Relaxed crystal structures

Ti2AgC (P-3m1), relaxed in r2SCAN:
{"group": "P-3m1", "cell": {"a": 3.06, "c": 14.025}, "sites": [["Ti", "2d", "1/3", "2/3", 0.09], ["C", "2d", "2/3", "1/3", 0.1732], ["Ti", "2c", 0, 0, 0.2532], ["Ag", "2d", "1/3", "2/3", 0.4178]]}

Ti2AgC (R-3m), relaxed in r2SCAN:
{"group": "R-3m", "cell": {"a": 3.042, "c": 21.157}, "sites": [["Ti", "6c", 0, 0, 0.2787], ["Ag", "3b", 0, 0, 0.5], ["C", "3a", 0, 0, 0]]}

Ti2HgC (P-3m1), relaxed in r2SCAN:
{"group": "P-3m1", "cell": {"a": 3.118, "c": 14.263}, "sites": [["Ti", "2d", "1/3", "2/3", 0.0885], ["C", "2d", "2/3", "1/3", 0.1688], ["Ti", "2c", 0, 0, 0.2453], ["Hg", "2d", "1/3", "2/3", 0.4091]]}

Ti2AuC (P-3m1), relaxed in r2SCAN:
{"group": "P-3m1", "cell": {"a": 3.078, "c": 13.771}, "sites": [["Ti", "2d", "1/3", "2/3", 0.0914], ["C", "2d", "2/3", "1/3", 0.1757], ["Ti", "2c", 0, 0, 0.2576], ["Au", "2d", "1/3", "2/3", 0.4145]]}

Ti2AgC (Cmcm), relaxed in r2SCAN:
{"group": "Cmcm", "cell": {"a": 3.029, "b": 16.967, "c": 4.337}, "sites": [["Ti", "4c", 0, 0.1154, 0.25], ["Ti", "4c", 0, 0.2858, 0.25], ["Ag", "4c", 0, 0.4532, 0.25], ["C", "4c", 0, 0.6989, 0.25]]}

Ti2PbB (Cmcm), relaxed in r2SCAN:
{"group": "Cmcm", "cell": {"a": 3.219, "b": 27.414, "c": 3.087}, "sites": [["Ti", "4c", 0, 0.0462, 0.25], ["Ti", "4c", 0, 0.3911, 0.25], ["Pb", "4c", 0, 0.1902, 0.25], ["B", "4c", 0, 0.4827, 0.25]]}

Ti2AuB (Cmcm), relaxed in r2SCAN:
{"group": "Cmcm", "cell": {"a": 3.32, "b": 21.001, "c": 3.136}, "sites": [["Ti", "4c", 0, 0.0583, 0.25], ["Ti", "4c", 0, 0.3595, 0.25], ["Au", "4c", 0, 0.2072, 0.25], ["B", "4c", 0, 0.4768, 0.25]]}

Ti2AgC (P-3m1), relaxed in PBEsol:
{"group": "P-3m1", "cell": {"a": 3.031, "c": 13.888}, "sites": [["Ti", "2d", "1/3", "2/3", 0.0898], ["C", "2d", "2/3", "1/3", 0.1733], ["Ti", "2c", 0, 0, 0.2541], ["Ag", "2d", "1/3", "2/3", 0.4182]]}

Ti2AgC (Pmmn), relaxed in r2SCAN:
{"group": "Pmmn", "origin": 2, "cell": {"a": 3.043, "b": 4.207, "c": 8.758}, "sites": [["Ti", "2a", 0.25, 0.25, 0.0711], ["Ti", "2a", 0.25, 0.25, 0.7412], ["Ag", "2a", 0.25, 0.25, 0.4161], ["C", "2b", 0.25, 0.75, 0.0991]]}

Ti2AgC (P21/m), relaxed in r2SCAN:
{"group": "P2_1/m", "cell": {"a": 3.042, "b": 4.214, "c": 8.75, "beta": 92.15}, "sites": [["Ti", "2e", 0.2586, 0.25, 0.0713], ["Ti", "2e", 0.2241, 0.25, 0.741], ["Ag", "2e", 0.2625, 0.25, 0.4159], ["C", "2e", 0.7409, 0.25, 0.9008]]}

Ti2AgC (R-3m), relaxed in r2SCAN:
{"group": "R-3m", "cell": {"a": 3.06, "c": 63.347}, "sites": [["C", "3a", 0, 0, 0], ["Ti", "6c", 0, 0, 0.3514], ["Ti", "6c", 0, 0, 0.0582], ["C", "6c", 0, 0, 0.4099], ["Ti", "6c", 0, 0, 0.7609], ["Ag", "6c", 0, 0, 0.1307], ["Ag", "3b", 0, 0, 0.5]]}
